Relaxed structures: P6/mmm LaGa2(0001) on Pmc21 AlGaN2(100) [wurtzite (11-20)]

7 cells of LaGa2(0001) on 4 of AlGaN2(100), with [1-540] along [010]; the film is strained by +3.7% and −4.1% in the plane and +0.7% along its normal. The learned potential PET-MAD placed the film on the substrate, for up to three pairs of terminations. DFT then relaxed up to 6 Å on each side of the interface, with the rest of the substrate held and the rest of the film rigid, and the same atoms of each slab alone.

The interface (48 Al, 90 Ga, 21 La and 96 N atoms), relaxed in r2SCAN+rVV10:
255
Lattice="0 10.8702 0 -10.1755 -5.4351 0 0 0 43.2" pbc="T T F"
N -6.941 -3.591 6.516
N -9.486 -1.843 6.516
N -4.398 -1.843 6.516
N -6.941 1.844 6.516
N -1.853 1.844 6.516
N -9.486 3.592 6.516
N -4.398 3.591 6.516
N -1.853 7.279 6.516
Al -7.726 -1.994 6.731
Al -5.182 1.993 6.727
Al -0.094 1.993 6.727
Al -7.726 3.441 6.731
Al -2.639 3.441 6.731
Al -5.182 7.428 6.727
Al -0.094 7.428 6.727
Al -2.639 8.876 6.731
Ga -10.166 -0.901 8.033
Ga -5.078 -0.901 8.033
Ga -7.622 0.9 8.032
Ga -2.534 0.9 8.032
Ga -10.166 4.534 8.033
Ga -5.078 4.534 8.033
Ga -7.622 6.335 8.032
Ga -2.534 6.335 8.032
N -9.578 -4.498 8.084
N -7.035 -0.938 8.085
N -1.947 -0.938 8.085
N -9.578 0.937 8.084
N -4.49 0.937 8.084
N -7.035 4.497 8.085
N -1.947 4.497 8.085
N -4.49 6.372 8.084
N -6.981 -3.594 9.65
N -9.526 -1.842 9.649
N -4.438 -1.842 9.649
N -6.981 1.842 9.65
N -1.893 1.842 9.65
N -9.526 3.593 9.649
N -4.438 3.593 9.649
N -1.893 7.277 9.65
Al -10.173 -3.616 9.674
Al -7.63 -1.82 9.675
Al -10.173 1.819 9.674
Al -5.085 1.819 9.674
Al -7.63 3.615 9.675
Al -2.542 3.615 9.675
Al -5.085 7.254 9.674
Al -2.542 9.05 9.675
N -9.587 -4.495 11.227
Ga -10.172 -0.914 11.224
N -7.043 -0.941 11.228
Ga -5.084 -0.914 11.224
N -1.956 -0.941 11.228
N -9.587 0.94 11.227
Ga -7.629 0.913 11.224
N -4.5 0.94 11.227
Ga -2.541 0.913 11.224
Ga -10.172 4.521 11.224
N -7.043 4.494 11.228
Ga -5.084 4.521 11.224
N -1.956 4.494 11.228
Ga -7.629 6.348 11.224
Ga -2.541 6.348 11.224
N -4.5 6.375 11.227
N -6.976 -3.581 12.792
N -9.52 -1.854 12.792
N -4.433 -1.854 12.792
Al -7.632 -1.816 12.792
Al -5.088 1.816 12.792
Al 0 1.816 12.792
N -6.976 1.854 12.792
N -1.889 1.854 12.792
N -9.52 3.581 12.792
Al -7.632 3.619 12.792
N -4.433 3.581 12.792
Al -2.544 3.619 12.792
Al -5.088 7.251 12.792
N -1.889 7.289 12.792
Al 0 7.251 12.792
Al -2.544 9.054 12.792
N -9.595 -4.491 14.363
N -7.051 -0.944 14.363
Ga -5.09 -0.915 14.363
N -1.963 -0.944 14.363
N -9.595 0.944 14.363
Ga -7.634 0.915 14.363
N -4.507 0.944 14.363
Ga -2.546 0.915 14.363
N -7.051 4.491 14.363
Ga -5.09 4.52 14.363
N -1.963 4.491 14.363
Ga -0.002 4.52 14.363
Ga -7.634 6.35 14.363
N -4.507 6.379 14.363
Ga -2.546 6.35 14.363
Ga -0.002 9.955 14.363
N -6.976 -3.581 15.934
N -9.52 -1.854 15.934
N -4.433 -1.854 15.934
Al -7.632 -1.816 15.934
Al -5.088 1.816 15.934
Al 0 1.816 15.934
N -6.976 1.854 15.934
N -1.889 1.854 15.934
N -9.52 3.581 15.934
Al -7.632 3.619 15.934
N -4.433 3.581 15.934
Al -2.544 3.619 15.934
Al -5.088 7.251 15.934
N -1.889 7.289 15.934
Al 0 7.251 15.934
Al -2.544 9.054 15.934
N -9.595 -4.491 17.505
N -7.051 -0.944 17.505
Ga -5.09 -0.915 17.505
N -1.963 -0.944 17.505
N -9.595 0.944 17.505
Ga -7.634 0.915 17.505
N -4.507 0.944 17.505
Ga -2.546 0.915 17.505
N -7.051 4.491 17.505
Ga -5.09 4.52 17.505
N -1.963 4.491 17.505
Ga -0.002 4.52 17.505
Ga -7.634 6.35 17.505
N -4.507 6.379 17.505
Ga -2.546 6.35 17.505
Ga -0.002 9.955 17.505
Al -10.171 -3.619 19.08
N -6.982 -3.581 19.074
N -9.525 -1.85 19.082
Al -7.632 -1.813 19.092
N -4.44 -1.846 19.074
N -6.98 1.845 19.082
Al -5.089 1.816 19.091
N -1.889 1.853 19.071
N -9.524 3.582 19.07
Al -7.636 3.614 19.066
N -4.435 3.583 19.08
Al -2.544 3.619 19.075
Al -5.094 7.254 19.065
N -1.896 7.287 19.072
Al -0.004 7.251 19.069
Al -2.548 9.055 19.067
N -9.583 -4.496 20.649
Ga -5.097 -0.893 20.638
N -1.952 -0.931 20.617
N -9.601 0.934 20.626
Ga -2.55 0.917 20.631
N -7.056 4.496 20.624
N -1.961 4.495 20.646
Ga -2.561 6.341 20.63
N -4.512 6.363 20.619
Ga 0.001 9.959 20.642
Ga -10.172 -0.92 20.66
N -7.051 -0.946 20.674
Ga -7.643 0.902 20.652
N -4.507 0.957 20.683
Ga -5.106 4.51 20.651
Ga -7.63 6.359 20.651
Al -10.13 -3.639 22.24
N -6.954 -3.545 22.211
N -9.494 -1.868 22.235
N -4.387 -1.855 22.16
N -6.999 1.833 22.228
N -1.852 1.892 22.179
N -9.529 3.554 22.196
Al -7.647 3.593 22.171
N -4.454 3.561 22.237
Al -2.571 3.638 22.207
Al -0.033 7.229 22.196
Al -5.075 7.267 22.171
N -1.912 7.282 22.197
Al -2.501 9.057 22.19
Al -7.588 -1.761 22.322
Al -5.105 1.786 22.314
N -1.881 -0.895 23.697
N -9.697 0.832 23.698
Ga -2.509 0.922 23.678
N -7.058 4.474 23.684
N -4.532 6.39 23.715
N -9.515 -4.48 23.815
Ga -4.904 -1.004 23.788
Ga -7.763 1.004 23.819
Ga -0.098 4.389 23.796
Ga -10.068 4.46 23.845
Ga -5.121 4.514 23.804
N -2.074 4.486 23.816
Ga -7.516 6.354 23.786
Ga -2.581 6.385 23.79
N -6.945 -0.862 23.891
N -4.436 0.951 23.899
La -3.015 3.269 25.72
La -9.304 -3.289 25.855
La -7.52 3.914 25.889
La -0.124 6.45 25.92
La -4.913 7.048 25.897
La -2.09 -0.977 25.99
La -6.188 0.021 26.071
Ga -1.425 1.556 28.163
Ga -0.886 3.94 28.241
Ga -2.837 5.439 28.185
Ga -6.75 -2.283 28.318
Ga -4.332 -1.537 28.305
Ga -8.669 -0.764 28.285
Ga -3.807 0.844 28.317
Ga -8.138 1.613 28.325
Ga -5.732 2.362 28.334
Ga -10.12 3.131 28.348
Ga -5.228 4.712 28.261
Ga -9.637 5.489 28.347
Ga -7.233 6.22 28.275
Ga -2.356 7.79 28.421
La -9.147 -3.066 30.498
La -1.858 -0.734 30.514
La -6.244 0.029 30.528
La -3.325 3.145 30.488
La -7.699 3.932 30.497
La -0.423 6.231 30.506
La -4.77 7.018 30.485
Ga -6.713 -2.279 32.764
Ga -4.309 -1.534 32.766
Ga -8.67 -0.758 32.766
Ga -3.806 0.827 32.764
Ga -8.167 1.603 32.764
Ga -1.401 1.571 32.766
Ga -5.762 2.348 32.766
Ga -10.123 3.124 32.766
Ga -0.899 3.933 32.764
Ga -5.259 4.709 32.764
Ga -9.62 5.486 32.764
Ga -2.855 5.454 32.766
Ga -7.216 6.23 32.766
Ga -2.352 7.815 32.764
La -9.138 -3.072 34.958
La -1.87 -0.743 34.958
La -6.231 0.033 34.958
La -3.324 3.139 34.958
La -7.684 3.916 34.958
La -0.416 6.245 34.958
La -4.777 7.021 34.958
Ga -6.708 -2.286 36.902
Ga -4.31 -1.545 36.908
Ga -8.671 -0.769 36.908
Ga -3.801 0.819 36.902
Ga -8.162 1.596 36.902
Ga -1.403 1.561 36.908
Ga -5.763 2.337 36.908
Ga -10.124 3.114 36.908
Ga -0.894 3.925 36.902
Ga -5.255 4.701 36.902
Ga -2.856 5.443 36.908
Ga -9.616 5.478 36.902
Ga -7.217 6.219 36.908
Ga -2.347 7.807 36.902

The strained slab of P6/mmm LaGa2(0001) alone (42 Ga and 21 La atoms), relaxed in r2SCAN+rVV10:
63
Lattice="0 10.8702 0 -10.1755 -5.4351 0 0 0 24" pbc="T T F"
La -9.16 -2.985 6.585
La -1.889 -0.657 6.584
La -6.248 0.119 6.585
La -3.336 3.225 6.584
La -7.706 4.002 6.585
La -0.437 6.33 6.585
La -4.791 7.11 6.584
Ga -6.746 -2.236 8.446
Ga -3.839 0.871 8.447
Ga -8.2 1.647 8.447
Ga -5.293 4.752 8.442
Ga -9.653 5.529 8.448
Ga -0.93 3.977 8.452
Ga -2.385 7.859 8.451
Ga -4.339 -1.492 8.839
Ga -8.699 -0.716 8.84
Ga -1.431 1.614 8.838
Ga -5.792 2.39 8.842
Ga -10.153 3.167 8.839
Ga -2.885 5.496 8.837
Ga -7.246 6.272 8.841
La -9.2 -3.072 10.935
La -1.931 -0.742 10.935
La -6.293 0.034 10.935
La -3.385 3.14 10.935
La -7.746 3.916 10.935
La -0.478 6.246 10.935
La -4.839 7.021 10.935
Ga -6.767 -2.274 13.16
Ga -4.362 -1.529 13.162
Ga -8.723 -0.753 13.162
Ga -3.86 0.832 13.16
Ga -8.22 1.609 13.16
Ga -1.455 1.576 13.162
Ga -5.816 2.353 13.162
Ga -0.952 3.938 13.16
Ga -5.313 4.714 13.16
Ga -9.674 5.491 13.16
Ga -2.909 5.459 13.162
Ga -7.27 6.235 13.162
Ga -2.406 7.82 13.16
Ga -0.002 8.564 13.162
La -9.192 -3.067 15.354
La -1.924 -0.738 15.354
La -6.285 0.038 15.354
La -3.377 3.144 15.354
La -7.738 3.921 15.354
La -0.47 6.25 15.354
La -4.831 7.026 15.354
Ga -6.762 -2.281 17.298
Ga -4.364 -1.54 17.304
Ga -8.725 -0.763 17.304
Ga -3.855 0.824 17.298
Ga -8.216 1.601 17.298
Ga -1.456 1.566 17.304
Ga -5.817 2.342 17.304
Ga -0.948 3.93 17.298
Ga -5.308 4.707 17.298
Ga -2.91 5.448 17.304
Ga -9.669 5.483 17.298
Ga -7.271 6.224 17.304
Ga -2.401 7.812 17.298
Ga -0.003 8.554 17.304

The interface (48 Al, 90 Ga, 21 La and 96 N atoms), relaxed in r2SCAN+rVV10:
255
Lattice="0 10.8702 0 -10.1755 -5.4351 0 0 0 43.2" pbc="T T F"
N -9.56 -4.488 6.516
N -7.017 -0.95 6.516
N -1.93 -0.95 6.516
N -9.56 0.947 6.516
N -4.472 0.947 6.516
N -7.017 4.485 6.516
N -1.93 4.485 6.516
N -4.472 6.382 6.516
Ga -5.208 -0.74 6.695
Ga -7.752 0.736 6.695
Ga -2.664 0.736 6.695
Ga -5.208 4.695 6.695
Ga -0.12 4.695 6.695
Ga -7.752 6.171 6.695
Ga -2.664 6.171 6.695
Ga -0.12 10.13 6.695
Al -10.172 -3.599 8.023
N -6.972 -3.59 8.048
N -9.519 -1.846 8.049
Al -7.631 -1.838 8.022
N -4.431 -1.847 8.049
Al -10.172 1.836 8.023
N -6.972 1.845 8.048
Al -5.084 1.836 8.023
N -1.884 1.845 8.048
N -9.519 3.589 8.049
Al -7.631 3.597 8.022
N -4.431 3.589 8.049
Al -2.543 3.597 8.022
Al -5.084 7.271 8.023
N -1.884 7.28 8.048
Al -2.543 9.032 8.022
N -9.597 -4.483 9.625
N -7.054 -0.954 9.624
N -1.966 -0.954 9.624
Ga -5.092 -0.907 9.649
Ga -7.635 0.906 9.649
Ga -2.547 0.906 9.649
N -9.597 0.953 9.625
N -4.509 0.953 9.625
N -7.054 4.481 9.624
Ga -5.092 4.528 9.649
N -1.966 4.481 9.624
Ga -0.004 4.528 9.649
Ga -7.635 6.341 9.649
Ga -2.547 6.341 9.649
N -4.509 6.388 9.625
Ga -0.004 9.963 9.649
N -6.981 -3.585 11.198
N -9.526 -1.85 11.199
N -4.438 -1.85 11.199
Al -7.634 -1.818 11.2
Al -5.09 1.818 11.2
Al -0.002 1.818 11.2
N -6.981 1.85 11.198
N -1.894 1.85 11.198
N -9.526 3.585 11.199
Al -7.634 3.617 11.2
N -4.438 3.585 11.199
Al -2.546 3.617 11.2
Al -5.09 7.253 11.2
N -1.894 7.285 11.198
Al -0.002 7.253 11.2
Al -2.546 9.052 11.2
N -9.595 -4.491 12.768
N -7.051 -0.944 12.768
Ga -5.09 -0.915 12.768
N -1.963 -0.944 12.768
N -9.595 0.944 12.768
Ga -7.634 0.915 12.768
N -4.507 0.944 12.768
Ga -2.546 0.915 12.768
N -7.051 4.491 12.768
Ga -5.09 4.52 12.768
N -1.963 4.491 12.768
Ga -0.002 4.52 12.768
Ga -7.634 6.35 12.768
N -4.507 6.379 12.768
Ga -2.546 6.35 12.768
Ga -0.002 9.955 12.768
N -6.976 -3.581 14.338
N -9.52 -1.854 14.338
N -4.433 -1.854 14.338
Al -7.632 -1.816 14.338
Al -5.088 1.816 14.338
Al 0 1.816 14.338
N -6.976 1.854 14.338
N -1.889 1.854 14.338
N -9.52 3.581 14.338
Al -7.632 3.619 14.338
N -4.433 3.581 14.338
Al -2.544 3.619 14.338
Al -5.088 7.251 14.338
N -1.889 7.289 14.338
Al 0 7.251 14.338
Al -2.544 9.054 14.338
N -9.595 -4.491 15.909
N -7.051 -0.944 15.909
Ga -5.09 -0.915 15.909
N -1.963 -0.944 15.909
N -9.595 0.944 15.909
Ga -7.634 0.915 15.909
N -4.507 0.944 15.909
Ga -2.546 0.915 15.909
N -7.051 4.491 15.909
Ga -5.09 4.52 15.909
N -1.963 4.491 15.909
Ga -0.002 4.52 15.909
Ga -7.634 6.35 15.909
N -4.507 6.379 15.909
Ga -2.546 6.35 15.909
Ga -0.002 9.955 15.909
N -6.976 -3.581 17.48
N -9.52 -1.854 17.48
N -4.433 -1.854 17.48
Al -7.632 -1.816 17.48
Al -5.088 1.816 17.48
Al 0 1.816 17.48
N -6.976 1.854 17.48
N -1.889 1.854 17.48
N -9.52 3.581 17.48
Al -7.632 3.619 17.48
N -4.433 3.581 17.48
Al -2.544 3.619 17.48
Al -5.088 7.251 17.48
N -1.889 7.289 17.48
Al 0 7.251 17.48
Al -2.544 9.054 17.48
N -9.589 -4.496 19.047
N -7.047 -0.938 19.044
N -9.591 0.943 19.043
Ga -7.632 0.916 19.049
N -4.502 0.936 19.041
Ga -2.546 0.912 19.044
N -7.045 4.497 19.042
N -1.956 4.497 19.043
Ga -0.001 4.522 19.044
Ga -7.631 6.35 19.048
N -4.502 6.374 19.049
Ga -5.088 -0.918 19.05
N -1.959 -0.944 19.051
Ga -5.086 4.519 19.054
Ga -2.543 6.352 19.063
Ga 0 9.954 19.062
N -6.976 -3.584 20.624
N -9.523 -1.86 20.609
N -4.437 -1.852 20.62
Al -7.634 -1.818 20.602
Al -10.172 1.832 20.599
Al -5.081 1.814 20.604
Al -0.008 1.808 20.61
N -6.968 1.854 20.611
N -1.894 1.853 20.612
N -9.523 3.598 20.647
Al -7.63 3.619 20.604
N -4.425 3.579 20.625
Al -2.537 3.628 20.608
Al -5.079 7.249 20.616
N -1.888 7.276 20.645
Al -2.544 9.041 20.615
N -9.54 0.939 22.133
N -7.011 4.519 22.147
N -9.604 -4.516 22.182
N -1.975 -0.963 22.19
Ga -10.159 -0.892 22.171
N -7.059 -0.942 22.175
Ga -5.108 -0.93 22.208
Ga -7.585 0.919 22.208
N -4.493 0.92 22.164
Ga -2.544 0.879 22.172
Ga -5.052 4.511 22.219
N -1.928 4.528 22.167
Ga -7.659 6.348 22.184
N -4.483 6.359 22.184
Ga -2.511 6.391 22.294
Ga -0.013 9.931 22.285
Al -10.088 1.849 23.644
N -4.525 -1.942 23.735
Al -7.696 -1.844 23.695
N -1.891 1.798 23.723
N -6.889 1.889 23.731
Al -5.018 1.866 23.699
Al -0.035 1.852 23.701
Al -7.6 3.61 23.66
Al -2.47 3.555 23.667
Al -5.216 7.183 23.697
Al -2.662 9.039 23.725
N -7.09 -3.607 23.807
N -9.562 -1.82 23.75
N -9.446 3.593 23.849
N -4.335 3.616 23.799
N -1.788 7.354 23.846
La -7.987 6.04 25.823
La -4.223 4.834 25.946
La -5.163 -1.703 26.016
La -9.942 -1.119 25.997
La -2.358 1.187 25.992
La -7.132 1.756 26.083
La -1.039 8.196 26.187
Ga -7.851 -2.691 28.208
Ga -6.446 4.276 28.22
Ga -3.52 7.376 28.225
Ga -9.359 1.181 28.314
Ga -2.083 3.511 28.287
Ga -2.982 -1.11 28.419
Ga -4.954 0.427 28.365
Ga -0.08 2.02 28.396
Ga -8.829 3.569 28.388
Ga -1.598 5.875 28.43
Ga -5.912 6.664 28.378
Ga -0.572 10.528 28.352
Ga -7.366 -0.342 28.513
Ga -4.478 2.784 28.464
La -5.423 -1.901 30.578
La -9.782 -1.115 30.559
La -2.523 1.229 30.564
La -6.875 2.005 30.582
La -3.983 5.109 30.571
La -8.336 5.881 30.561
La -1.077 8.204 30.598
Ga -7.862 -2.682 32.832
Ga -2.998 -1.097 32.83
Ga -7.359 -0.32 32.83
Ga -4.955 0.424 32.832
Ga -9.316 1.201 32.832
Ga -0.091 2.009 32.83
Ga -4.452 2.785 32.83
Ga -2.047 3.53 32.832
Ga -8.813 3.562 32.83
Ga -6.408 4.306 32.832
Ga -1.544 5.891 32.83
Ga -5.905 6.668 32.83
Ga -3.501 7.412 32.832
Ga -0.594 10.518 32.832
La -5.423 -1.89 35.024
La -9.784 -1.114 35.024
La -2.516 1.215 35.024
La -6.877 1.992 35.024
La -3.969 5.098 35.024
La -8.33 5.874 35.024
La -1.062 8.203 35.024
Ga -7.863 -2.692 36.974
Ga -2.993 -1.104 36.968
Ga -7.354 -0.328 36.968
Ga -4.956 0.413 36.974
Ga -9.317 1.19 36.974
Ga -0.086 2.001 36.968
Ga -4.447 2.778 36.968
Ga -2.049 3.519 36.974
Ga -8.808 3.554 36.968
Ga -6.409 4.296 36.974
Ga -1.54 5.884 36.968
Ga -5.901 6.66 36.968
Ga -3.502 7.401 36.974
Ga -0.595 10.507 36.974

The interface (48 Al, 90 Ga, 21 La and 96 N atoms), relaxed in r2SCAN+rVV10:
255
Lattice="0 10.8702 0 -10.1755 -5.4351 0 0 0 43.2" pbc="T T F"
N -6.941 -3.591 6.548
N -9.486 -1.843 6.549
N -4.398 -1.843 6.549
N -6.941 1.844 6.548
N -1.853 1.844 6.548
N -9.486 3.592 6.549
N -4.398 3.591 6.549
N -1.853 7.279 6.548
Al -7.726 -1.994 6.764
Al -5.182 1.993 6.76
Al -0.094 1.993 6.76
Al -7.726 3.441 6.764
Al -2.639 3.441 6.764
Al -5.182 7.428 6.76
Al -0.094 7.428 6.76
Al -2.639 8.876 6.764
N -9.578 -4.498 8.117
Ga -10.166 -0.901 8.066
N -7.035 -0.938 8.118
Ga -5.078 -0.901 8.066
N -1.947 -0.938 8.118
N -9.578 0.937 8.117
Ga -7.622 0.9 8.065
N -4.49 0.937 8.117
Ga -2.534 0.9 8.065
Ga -10.166 4.534 8.066
N -7.035 4.497 8.118
Ga -5.078 4.534 8.066
N -1.947 4.497 8.118
Ga -7.622 6.335 8.065
Ga -2.534 6.335 8.065
N -4.49 6.372 8.117
Al -10.173 -3.616 9.707
N -6.981 -3.594 9.682
N -9.526 -1.842 9.682
Al -7.63 -1.82 9.708
N -4.438 -1.842 9.682
Al -10.173 1.819 9.707
N -6.981 1.842 9.682
Al -5.085 1.819 9.707
N -1.893 1.842 9.682
N -9.526 3.593 9.682
Al -7.63 3.615 9.708
N -4.438 3.593 9.682
Al -2.542 3.615 9.708
Al -5.085 7.254 9.707
N -1.893 7.277 9.682
Al -2.542 9.05 9.708
N -9.587 -4.495 11.26
Ga -10.172 -0.914 11.257
N -7.043 -0.941 11.261
Ga -5.084 -0.914 11.257
N -1.956 -0.941 11.261
N -9.587 0.94 11.26
Ga -7.629 0.913 11.257
N -4.5 0.94 11.26
Ga -2.541 0.913 11.257
Ga -10.172 4.521 11.257
N -7.043 4.494 11.261
Ga -5.084 4.521 11.257
N -1.956 4.494 11.261
Ga -7.629 6.348 11.257
Ga -2.541 6.348 11.257
N -4.5 6.375 11.26
N -6.976 -3.581 12.825
N -9.52 -1.854 12.825
N -4.433 -1.854 12.825
Al -7.632 -1.816 12.825
Al -5.088 1.816 12.825
Al 0 1.816 12.825
N -6.976 1.854 12.825
N -1.889 1.854 12.825
N -9.52 3.581 12.825
Al -7.632 3.619 12.825
N -4.433 3.581 12.825
Al -2.544 3.619 12.825
Al -5.088 7.251 12.825
N -1.889 7.289 12.825
Al 0 7.251 12.825
Al -2.544 9.054 12.825
N -9.595 -4.491 14.396
N -7.051 -0.944 14.396
Ga -5.09 -0.915 14.396
N -1.963 -0.944 14.396
N -9.595 0.944 14.396
Ga -7.634 0.915 14.396
N -4.507 0.944 14.396
Ga -2.546 0.915 14.396
N -7.051 4.491 14.396
Ga -5.09 4.52 14.396
N -1.963 4.491 14.396
Ga -0.002 4.52 14.396
Ga -7.634 6.35 14.396
N -4.507 6.379 14.396
Ga -2.546 6.35 14.396
Ga -0.002 9.955 14.396
N -6.976 -3.581 15.967
N -9.52 -1.854 15.967
N -4.433 -1.854 15.967
Al -7.632 -1.816 15.967
Al -5.088 1.816 15.967
Al 0 1.816 15.967
N -6.976 1.854 15.967
N -1.889 1.854 15.967
N -9.52 3.581 15.967
Al -7.632 3.619 15.967
N -4.433 3.581 15.967
Al -2.544 3.619 15.967
Al -5.088 7.251 15.967
N -1.889 7.289 15.967
Al 0 7.251 15.967
Al -2.544 9.054 15.967
N -9.595 -4.491 17.538
N -7.051 -0.944 17.538
Ga -5.09 -0.915 17.538
N -1.963 -0.944 17.538
N -9.595 0.944 17.538
Ga -7.634 0.915 17.538
N -4.507 0.944 17.538
Ga -2.546 0.915 17.538
N -7.051 4.491 17.538
Ga -5.09 4.52 17.538
N -1.963 4.491 17.538
Ga -0.002 4.52 17.538
Ga -7.634 6.35 17.538
N -4.507 6.379 17.538
Ga -2.546 6.35 17.538
Ga -0.002 9.955 17.538
N -6.98 -3.589 19.104
N -9.522 -1.851 19.091
N -4.431 -1.853 19.109
Al -7.63 -1.816 19.098
Al -10.172 1.824 19.111
N -6.985 1.846 19.124
Al -5.095 1.812 19.119
Al -0.005 1.816 19.096
N -1.896 1.856 19.108
N -9.523 3.589 19.119
Al -7.631 3.614 19.121
N -4.446 3.579 19.111
Al -2.558 3.623 19.105
Al -5.088 7.247 19.103
N -1.887 7.29 19.103
Al -2.539 9.055 19.112
N -9.591 -4.517 20.642
N -7.029 -0.922 20.64
Ga -0.022 4.552 20.63
N -4.499 6.351 20.645
Ga -5.078 -0.911 20.679
N -1.962 -0.931 20.678
Ga -7.638 0.925 20.716
N -4.515 0.948 20.701
Ga -2.558 0.919 20.672
N -9.596 0.965 20.689
N -7.058 4.464 20.71
Ga -5.099 4.501 20.701
N -1.974 4.506 20.659
Ga -7.636 6.319 20.662
Ga -2.547 6.361 20.677
Ga -0.004 9.943 20.704
N -9.476 -1.874 22.116
Al -10.161 -3.6 22.174
N -6.944 -3.577 22.182
N -4.406 -1.895 22.236
Al -7.606 -1.833 22.166
N -1.867 1.914 22.217
Al -2.572 3.651 22.245
Al -5.071 7.219 22.206
N -1.897 7.314 22.24
N -7.005 1.83 22.344
Al -5.116 1.794 22.309
N -9.517 3.588 22.319
Al -7.63 3.615 22.325
N -4.455 3.554 22.273
Al -0.021 7.254 22.285
Al -2.525 9.069 22.271
N -9.511 -4.386 23.718
Ga -10.135 -0.994 23.659
N -7.023 -0.99 23.718
N -1.872 -0.818 23.72
Ga -2.539 0.963 23.717
N -1.893 4.568 23.698
N -4.517 6.314 23.722
Ga -5.103 -0.997 23.782
N -9.645 0.838 23.782
N -4.455 0.808 23.764
Ga -10.132 4.633 23.846
N -7.054 4.569 23.849
Ga -7.575 6.432 23.789
Ga -2.571 6.385 23.827
Ga -7.679 0.854 23.926
Ga -5.063 4.453 23.923
Ga -9.726 -3.105 25.331
Ga -7.237 -2.199 25.355
Ga -4.98 7.216 25.442
Ga -1.574 4.028 25.628
Ga -0.406 6.485 25.61
Ga -2.136 -0.728 25.747
Ga -7.773 4.133 25.69
Ga -4.314 0.95 25.788
Ga -3.95 3.353 25.962
Ga -2.529 7.744 26.065
Ga -8.274 1.788 26.236
Ga -9.898 5.504 26.359
Ga -6.633 -0.001 26.467
Ga -5.555 5.013 26.686
La -4.48 -1.538 27.842
La -1.838 1.668 27.822
La -9.156 -0.741 27.916
La -7.602 6.528 27.968
La -0.211 8.594 27.995
La -6.014 2.452 28.147
La -3.004 5.537 28.069
Ga -9.439 -2.964 30.239
Ga -7.035 -2.22 30.241
Ga -2.171 -0.635 30.239
Ga -6.532 0.142 30.239
Ga -4.127 0.886 30.241
Ga -8.488 1.662 30.241
Ga -3.624 3.247 30.239
Ga -7.985 4.024 30.239
Ga -1.22 3.992 30.241
Ga -5.581 4.768 30.241
Ga -9.942 5.545 30.241
Ga -0.717 6.353 30.239
Ga -5.078 7.13 30.239
Ga -2.674 7.874 30.241
La -4.595 -1.43 32.409
La -8.956 -0.653 32.409
La -1.688 1.676 32.409
La -6.049 2.453 32.409
La -3.141 5.558 32.409
La -7.502 6.335 32.409
La -0.234 8.664 32.409
Ga -7.03 -2.227 34.729
Ga -4.122 0.879 34.729
Ga -8.483 1.655 34.729
Ga -1.215 3.985 34.729
Ga -5.576 4.761 34.729
Ga -9.937 5.538 34.729
Ga -2.669 7.867 34.729
Ga -9.434 -2.967 34.751
Ga -2.165 -0.637 34.751
Ga -6.526 0.139 34.751
Ga -3.619 3.245 34.751
Ga -7.98 4.021 34.751
Ga -0.712 6.351 34.751
Ga -5.073 7.127 34.751
La -4.601 -1.426 36.684
La -8.961 -0.65 36.684
La -1.693 1.679 36.684
La -6.054 2.456 36.684
La -3.147 5.562 36.684
La -7.508 6.338 36.684
La -0.24 8.667 36.684

The strained slab of P6/mmm LaGa2(0001) alone (42 Ga and 21 La atoms), relaxed in r2SCAN+rVV10:
63
Lattice="0 10.8702 0 -10.1755 -5.4351 0 0 0 24" pbc="T T F"
Ga -9.451 -2.973 6.588
Ga -7.03 -2.223 6.588
Ga -2.183 -0.643 6.588
Ga -6.544 0.133 6.588
Ga -4.123 0.883 6.588
Ga -8.484 1.66 6.588
Ga -3.637 3.239 6.588
Ga -7.998 4.015 6.588
Ga -1.216 3.989 6.588
Ga -5.577 4.765 6.588
Ga -9.938 5.542 6.588
Ga -0.729 6.345 6.588
Ga -5.09 7.121 6.588
Ga -2.67 7.871 6.588
La -4.607 -1.433 8.529
La -8.968 -0.656 8.529
La -1.7 1.673 8.529
La -6.061 2.449 8.529
La -3.153 5.555 8.529
La -7.514 6.332 8.529
La -0.246 8.661 8.529
Ga -9.445 -2.969 10.86
Ga -7.04 -2.225 10.861
Ga -2.176 -0.64 10.86
Ga -6.538 0.136 10.86
Ga -4.133 0.881 10.861
Ga -8.494 1.657 10.861
Ga -3.63 3.242 10.86
Ga -7.991 4.019 10.86
Ga -1.226 3.986 10.861
Ga -5.587 4.763 10.861
Ga -9.948 5.539 10.861
Ga -0.723 6.348 10.86
Ga -5.084 7.124 10.86
Ga -2.679 7.869 10.861
La -4.601 -1.435 13.03
La -8.962 -0.658 13.03
La -1.694 1.671 13.03
La -6.055 2.447 13.03
La -3.147 5.553 13.03
La -7.508 6.33 13.03
La -0.24 8.659 13.03
Ga -7.036 -2.232 15.349
Ga -4.128 0.874 15.349
Ga -8.489 1.65 15.349
Ga -1.221 3.98 15.349
Ga -5.582 4.756 15.349
Ga -9.943 5.532 15.349
Ga -2.675 7.862 15.349
Ga -9.44 -2.972 15.371
Ga -2.171 -0.642 15.371
Ga -6.532 0.134 15.371
Ga -3.625 3.24 15.371
Ga -7.986 4.016 15.371
Ga -0.718 6.346 15.371
Ga -5.079 7.122 15.371
La -4.606 -1.431 17.305
La -8.967 -0.655 17.305
La -1.699 1.674 17.305
La -6.06 2.451 17.305
La -3.153 5.556 17.305
La -7.514 6.333 17.305
La -0.246 8.662 17.305
